Relaxed surfaces of CrIr4Rh2 (P-31m)

Miller indices refer to the conventional cell with roughly a = 4.7 Å, c = 15.3 Å. A slab's termination, or an adsorbate's site, needn't be the most stable one. Unless it was free, the lattice is the bulk crystal's, which may come from another functional.

A (0001) slab (6 Cr, 24 Ir and 12 Rh atoms), relaxed in r2SCAN:
42
Lattice="4.6898 0 0 0 8.1222 0 0 0 27.3847" pbc="T T F"
Rh 3.144 0 7.229
Rh 0.759 1.329 7.22
Rh 3.104 2.733 7.22
Rh 0.799 4.061 7.229
Rh 3.104 5.39 7.22
Rh 0.759 6.794 7.22
Cr 0 0 9.335
Ir 2.338 1.367 9.323
Ir 4.683 2.694 9.323
Cr 2.345 4.061 9.335
Ir 4.683 5.428 9.323
Ir 2.338 6.756 9.323
Ir 3.12 0 11.498
Ir 0.78 1.355 11.502
Ir 3.124 2.706 11.502
Ir 0.775 4.061 11.498
Ir 3.124 5.416 11.502
Ir 0.78 6.767 11.502
Cr 4.684 0 13.692
Ir 2.339 1.363 13.692
Ir 4.684 2.698 13.692
Cr 2.339 4.061 13.692
Ir 4.684 5.425 13.692
Ir 2.339 6.759 13.692
Ir 1.557 0 15.887
Ir 3.898 1.355 15.883
Ir 1.553 2.706 15.883
Ir 3.902 4.061 15.887
Ir 1.553 5.416 15.883
Ir 3.898 6.767 15.883
Cr 4.677 0 18.049
Cr 2.332 4.061 18.049
Ir 2.339 1.367 18.062
Ir 4.684 2.694 18.062
Ir 4.684 5.428 18.062
Ir 2.339 6.756 18.062
Rh 1.533 0 20.156
Rh 3.918 1.329 20.165
Rh 1.573 2.733 20.165
Rh 3.878 4.061 20.156
Rh 1.573 5.39 20.165
Rh 3.918 6.794 20.165

A (0001) slab with H added as an adsorbate (12 Cr, 1 H, 48 Ir and 24 Rh atoms, net moment 0.1 μB), relaxed in r2SCAN with the first 48 atoms held:
85
Lattice="4.6898 8.1222 0 -4.6898 8.1222 0 0 0 27.3847" pbc="T T F"
Rh 0.759 1.329 5.97
Rh 0.799 4.061 5.979
Rh -1.586 5.39 5.97
Rh 3.104 5.39 5.97
Rh 0.759 6.794 5.97
Rh -1.546 8.122 5.979
Rh 3.144 8.122 5.979
Rh 0.759 9.451 5.97
Rh -1.586 10.855 5.97
Rh 3.104 10.855 5.97
Rh 0.799 12.183 5.979
Rh 0.759 14.916 5.97
Cr 0 0 8.085
Ir -0.007 2.694 8.073
Cr -2.345 4.061 8.085
Cr 2.345 4.061 8.085
Ir -0.007 5.428 8.073
Ir -2.351 6.756 8.073
Ir 2.338 6.756 8.073
Cr 0 8.122 8.085
Ir -2.351 9.489 8.073
Ir 2.338 9.489 8.073
Ir -0.007 10.817 8.073
Ir -0.007 13.55 8.073
Ir 0.775 4.061 10.248
Ir -1.57 8.122 10.248
Ir 3.12 8.122 10.248
Ir 0.775 12.183 10.248
Ir 0.78 1.355 10.252
Ir -1.565 5.416 10.252
Ir 3.124 5.416 10.252
Ir 0.78 6.767 10.252
Ir 0.78 9.477 10.252
Ir -1.565 10.828 10.252
Ir 3.124 10.828 10.252
Ir 0.78 14.89 10.252
Ir -0.006 2.698 12.442
Cr 2.339 4.061 12.442
Ir -0.006 5.425 12.442
Ir -2.351 6.759 12.442
Ir 2.339 6.759 12.442
Cr -0.006 8.122 12.442
Cr 4.684 8.122 12.442
Ir -2.351 9.486 12.442
Ir 2.339 9.486 12.442
Ir -0.006 10.82 12.442
Cr 2.339 12.183 12.442
Ir -0.006 13.547 12.442
Ir 1.55 2.706 14.636
Ir -0.788 4.06 14.639
Ir 1.554 5.414 14.628
Ir -0.793 6.767 14.629
Ir 3.898 6.768 14.631
Ir -3.134 8.122 14.635
Ir 1.558 8.124 14.642
Ir -0.791 9.475 14.629
Ir 3.897 9.477 14.636
Ir 1.554 10.828 14.634
Ir -0.787 12.183 14.634
Ir 1.554 13.536 14.633
Ir -0.003 2.692 16.815
Cr 2.332 4.058 16.803
Ir 0 5.434 16.811
Ir -2.348 6.751 16.811
Ir 2.337 6.752 16.811
Cr -0.014 8.117 16.804
Cr 4.678 8.12 16.804
Ir -2.35 9.491 16.811
Ir 2.335 9.489 16.816
Ir -0.01 10.813 16.811
Cr 2.329 12.184 16.808
Ir -0.006 13.546 16.812
Rh -0.807 4.076 18.919
Rh 1.575 5.389 18.909
Rh -0.775 6.796 18.909
Rh 3.916 6.789 18.907
Rh -3.159 8.12 18.896
Rh 1.52 8.107 18.902
Rh -0.776 9.448 18.909
Rh 3.927 9.432 18.938
Rh 1.551 10.849 18.934
Rh -3.102 10.851 18.913
Rh -0.819 12.186 18.9
Rh 1.562 13.525 18.915
H 3.099 10.874 19.906

A (0001) slab with H added as an adsorbate (12 Cr, 1 H, 48 Ir and 24 Rh atoms, net moment 0.1 μB), relaxed in r2SCAN with the first 48 atoms held:
85
Lattice="4.6898 8.1222 0 -4.6898 8.1222 0 0 0 27.3847" pbc="T T F"
Rh 0.759 1.329 5.97
Rh 0.799 4.061 5.979
Rh -1.586 5.39 5.97
Rh 3.104 5.39 5.97
Rh 0.759 6.794 5.97
Rh -1.546 8.122 5.979
Rh 3.144 8.122 5.979
Rh 0.759 9.451 5.97
Rh -1.586 10.855 5.97
Rh 3.104 10.855 5.97
Rh 0.799 12.183 5.979
Rh 0.759 14.916 5.97
Cr 0 0 8.085
Ir -0.007 2.694 8.073
Cr -2.345 4.061 8.085
Cr 2.345 4.061 8.085
Ir -0.007 5.428 8.073
Ir -2.351 6.756 8.073
Ir 2.338 6.756 8.073
Cr 0 8.122 8.085
Ir -2.351 9.489 8.073
Ir 2.338 9.489 8.073
Ir -0.007 10.817 8.073
Ir -0.007 13.55 8.073
Ir 0.775 4.061 10.248
Ir -1.57 8.122 10.248
Ir 3.12 8.122 10.248
Ir 0.775 12.183 10.248
Ir 0.78 1.355 10.252
Ir -1.565 5.416 10.252
Ir 3.124 5.416 10.252
Ir 0.78 6.767 10.252
Ir 0.78 9.477 10.252
Ir -1.565 10.828 10.252
Ir 3.124 10.828 10.252
Ir 0.78 14.89 10.252
Ir -0.006 2.698 12.442
Cr 2.339 4.061 12.442
Ir -0.006 5.425 12.442
Ir -2.351 6.759 12.442
Ir 2.339 6.759 12.442
Cr -0.006 8.122 12.442
Cr 4.684 8.122 12.442
Ir -2.351 9.486 12.442
Ir 2.339 9.486 12.442
Ir -0.006 10.82 12.442
Cr 2.339 12.183 12.442
Ir -0.006 13.547 12.442
Ir 1.553 2.706 14.632
Ir -0.788 4.06 14.636
Ir 1.554 5.416 14.632
Ir -0.792 6.768 14.631
Ir 3.899 6.768 14.635
Ir -3.133 8.122 14.641
Ir 1.558 8.122 14.637
Ir -0.792 9.476 14.631
Ir 3.899 9.476 14.635
Ir 1.554 10.829 14.632
Ir -0.788 12.185 14.636
Ir 1.553 13.538 14.632
Ir -0.008 2.694 16.812
Cr 2.329 4.06 16.806
Ir -0.005 5.429 16.812
Ir -2.349 6.754 16.811
Ir 2.339 6.753 16.812
Cr -0.013 8.122 16.804
Cr 4.674 8.122 16.81
Ir -2.349 9.49 16.811
Ir 2.339 9.492 16.812
Ir -0.005 10.816 16.812
Cr 2.329 12.185 16.806
Ir -0.008 13.551 16.812
Rh 1.582 2.749 18.906
Rh -0.813 4.06 18.899
Rh 1.57 5.394 18.91
Rh -0.775 6.791 18.909
Rh -3.132 8.122 18.939
Rh 1.51 8.122 18.899
Rh -0.775 9.454 18.909
Rh 1.57 10.851 18.91
Rh -0.813 12.184 18.899
Rh 1.582 13.496 18.906
Rh 3.9 6.766 18.953
Rh 3.9 9.478 18.953
H -4.687 8.122 19.921

A (0001) slab with H added as an adsorbate (12 Cr, 1 H, 48 Ir and 24 Rh atoms, net moment 0.3 μB), relaxed in r2SCAN with the first 48 atoms held:
85
Lattice="4.6898 8.1222 0 -4.6898 8.1222 0 0 0 27.3847" pbc="T T F"
Rh 0.759 1.329 5.97
Rh 0.799 4.061 5.979
Rh -1.586 5.39 5.97
Rh 3.104 5.39 5.97
Rh 0.759 6.794 5.97
Rh -1.546 8.122 5.979
Rh 3.144 8.122 5.979
Rh 0.759 9.451 5.97
Rh -1.586 10.855 5.97
Rh 3.104 10.855 5.97
Rh 0.799 12.183 5.979
Rh 0.759 14.916 5.97
Cr 0 0 8.085
Ir -0.007 2.694 8.073
Cr -2.345 4.061 8.085
Cr 2.345 4.061 8.085
Ir -0.007 5.428 8.073
Ir -2.351 6.756 8.073
Ir 2.338 6.756 8.073
Cr 0 8.122 8.085
Ir -2.351 9.489 8.073
Ir 2.338 9.489 8.073
Ir -0.007 10.817 8.073
Ir -0.007 13.55 8.073
Ir 0.775 4.061 10.248
Ir -1.57 8.122 10.248
Ir 3.12 8.122 10.248
Ir 0.775 12.183 10.248
Ir 0.78 1.355 10.252
Ir -1.565 5.416 10.252
Ir 3.124 5.416 10.252
Ir 0.78 6.767 10.252
Ir 0.78 9.477 10.252
Ir -1.565 10.828 10.252
Ir 3.124 10.828 10.252
Ir 0.78 14.89 10.252
Ir -0.006 2.698 12.442
Cr 2.339 4.061 12.442
Ir -0.006 5.425 12.442
Ir -2.351 6.759 12.442
Ir 2.339 6.759 12.442
Cr -0.006 8.122 12.442
Cr 4.684 8.122 12.442
Ir -2.351 9.486 12.442
Ir 2.339 9.486 12.442
Ir -0.006 10.82 12.442
Cr 2.339 12.183 12.442
Ir -0.006 13.547 12.442
Ir 1.553 2.705 14.633
Ir -0.788 4.062 14.636
Ir 1.552 5.417 14.633
Ir -0.794 6.768 14.638
Ir 3.898 6.767 14.631
Ir -3.132 8.121 14.644
Ir 1.556 8.121 14.635
Ir -0.792 9.477 14.631
Ir 3.899 9.477 14.631
Ir 1.552 10.83 14.631
Ir -0.787 12.184 14.637
Ir 1.554 13.539 14.638
Ir -0.006 2.697 16.814
Cr 2.331 4.061 16.805
Ir -0.004 5.431 16.816
Ir -2.352 6.752 16.818
Ir 2.342 6.753 16.813
Cr -0.013 8.125 16.798
Cr 4.672 8.123 16.796
Ir -2.353 9.492 16.817
Ir 2.339 9.49 16.812
Ir -0.009 10.816 16.813
Cr 2.333 12.182 16.798
Ir -0.005 13.548 16.816
Rh 1.571 2.732 18.913
Rh -0.808 4.044 18.901
Rh 1.571 5.391 18.913
Rh 3.898 6.794 18.912
Rh -3.163 8.14 18.941
Rh 1.528 8.124 18.898
Rh 3.916 9.449 18.909
Rh -0.762 9.467 18.913
Rh 1.574 10.856 18.909
Rh -0.815 12.183 18.904
Rh -0.756 6.788 18.953
Rh 1.558 13.502 18.953
H -2.353 6.772 19.881

A (0001) slab with O added as an adsorbate (12 Cr, 48 Ir, 1 O and 24 Rh atoms, net moment 0.5 μB), relaxed in r2SCAN with the first 48 atoms held:
85
Lattice="4.6898 8.1222 0 -4.6898 8.1222 0 0 0 27.3847" pbc="T T F"
Rh 0.759 1.329 5.97
Rh 0.799 4.061 5.979
Rh -1.586 5.39 5.97
Rh 3.104 5.39 5.97
Rh 0.759 6.794 5.97
Rh -1.546 8.122 5.979
Rh 3.144 8.122 5.979
Rh 0.759 9.451 5.97
Rh -1.586 10.855 5.97
Rh 3.104 10.855 5.97
Rh 0.799 12.183 5.979
Rh 0.759 14.916 5.97
Cr 0 0 8.085
Ir -0.007 2.694 8.073
Cr -2.345 4.061 8.085
Cr 2.345 4.061 8.085
Ir -0.007 5.428 8.073
Ir -2.351 6.756 8.073
Ir 2.338 6.756 8.073
Cr 0 8.122 8.085
Ir -2.351 9.489 8.073
Ir 2.338 9.489 8.073
Ir -0.007 10.817 8.073
Ir -0.007 13.55 8.073
Ir 0.775 4.061 10.248
Ir -1.57 8.122 10.248
Ir 3.12 8.122 10.248
Ir 0.775 12.183 10.248
Ir 0.78 1.355 10.252
Ir -1.565 5.416 10.252
Ir 3.124 5.416 10.252
Ir 0.78 6.767 10.252
Ir 0.78 9.477 10.252
Ir -1.565 10.828 10.252
Ir 3.124 10.828 10.252
Ir 0.78 14.89 10.252
Ir -0.006 2.698 12.442
Cr 2.339 4.061 12.442
Ir -0.006 5.425 12.442
Ir -2.351 6.759 12.442
Ir 2.339 6.759 12.442
Cr -0.006 8.122 12.442
Cr 4.684 8.122 12.442
Ir -2.351 9.486 12.442
Ir 2.339 9.486 12.442
Ir -0.006 10.82 12.442
Cr 2.339 12.183 12.442
Ir -0.006 13.547 12.442
Ir 1.553 2.706 14.63
Ir -0.789 4.061 14.636
Ir 1.553 5.416 14.63
Ir -0.791 6.764 14.641
Ir 3.898 6.768 14.631
Ir -3.13 8.124 14.645
Ir 1.56 8.12 14.645
Ir -0.792 9.477 14.631
Ir 3.898 9.48 14.641
Ir 1.55 10.827 14.64
Ir -0.787 12.183 14.635
Ir 1.55 13.54 14.64
Ir 0.01 2.693 16.821
Cr 2.329 4.061 16.754
Ir 0.01 5.429 16.821
Ir 2.33 6.743 16.82
Ir -2.352 6.758 16.82
Cr -0.017 8.127 16.804
Cr 4.673 8.117 16.804
Ir -2.359 9.502 16.82
Ir 2.338 9.486 16.82
Ir -0.012 10.83 16.82
Cr 2.333 12.183 16.807
Ir -0.012 13.537 16.82
Rh -0.858 4.061 18.897
Rh -0.783 6.776 18.921
Rh 3.939 6.831 18.902
Rh -3.145 8.125 18.912
Rh 1.545 8.12 18.912
Rh -0.751 9.413 18.902
Rh 3.906 9.468 18.921
Rh 1.562 10.84 18.921
Rh 1.562 13.527 18.921
Rh 1.544 2.688 18.995
Rh 1.543 5.434 18.995
Rh -0.775 12.183 18.975
O 2.342 4.061 20.178
